Relaxed crystal structures

ZrNiSi (Pnma), relaxed in r2SCAN:
{"group": "Pnma", "cell": {"a": 6.467, "b": 3.799, "c": 7.251}, "sites": [["Zr", "4c", 0.0151, 0.25, 0.687], ["Ni", "4c", 0.1395, 0.25, 0.0613], ["Si", "4c", 0.7746, 0.25, 0.1115]]}

ZrNiSb (F-43m), relaxed in r2SCAN:
{"group": "F-43m", "cell": {"a": 6.114}, "sites": [["Zr", "4a", 0, 0, 0], ["Ni", "4c", 0.25, 0.25, 0.25], ["Sb", "4b", 0.5, 0.5, 0.5]]}

Zr7Ni8Sb8 (F-43m), relaxed in r2SCAN:
{"group": "F-43m", "cell": {"a": 12.153}, "sites": [["Zr", "4b", 0.5, 0.5, 0.5], ["Zr", "24g", 0.0003, 0.25, 0.25], ["Ni", "16e", 0.1282, 0.1282, 0.1282], ["Ni", "16e", 0.6247, 0.6247, 0.6247], ["Sb", "24f", 0.2404, 0, 0], ["Sb", "4c", 0.25, 0.25, 0.25], ["Sb", "4d", 0.75, 0.75, 0.75]]}

Ni2ZrSn (P63/mmc), relaxed in r2SCAN:
{"group": "P6_3/mmc", "cell": {"a": 4.247, "c": 8.113}, "sites": [["Zr", "2c", "1/3", "2/3", 0.25], ["Ni", "4f", "1/3", "2/3", 0.5907], ["Sn", "2a", 0, 0, 0]]}

Zr6Ni16Si7 (Fm-3m), relaxed in r2SCAN:
{"group": "Fm-3m", "cell": {"a": 11.389}, "sites": [["Zr", "24e", 0.2079, 0, 0], ["Ni", "32f", 0.1695, 0.1695, 0.1695], ["Ni", "32f", 0.3816, 0.3816, 0.3816], ["Si", "4b", 0.5, 0.5, 0.5], ["Si", "24d", 0, 0.25, 0.25]]}

Ni2ZrSb (Pnma), relaxed in r2SCAN:
{"group": "Pnma", "cell": {"a": 7.55, "b": 6.494, "c": 5.315}, "sites": [["Zr", "4c", 0.063, 0.25, 0.1506], ["Ni", "8d", 0.1998, 0.0474, 0.594], ["Sb", "4c", 0.4126, 0.25, 0.8459]]}

Ni2ZrSb (Fm-3m), relaxed in r2SCAN:
{"group": "Fm-3m", "cell": {"a": 6.268}, "sites": [["Ni", "8c", 0.25, 0.25, 0.25], ["Zr", "4a", 0, 0, 0], ["Sb", "4b", 0.5, 0.5, 0.5]]}

Ni2ZrSb (Pmma), relaxed in r2SCAN:
{"group": "Pmma", "cell": {"a": 5.153, "b": 3.979, "c": 6.382}, "sites": [["Zr", "2f", 0.25, 0.5, 0.7247], ["Ni", "2a", 0, 0, 0], ["Ni", "2f", 0.25, 0.5, 0.1175], ["Sb", "2e", 0.25, 0, 0.3525]]}
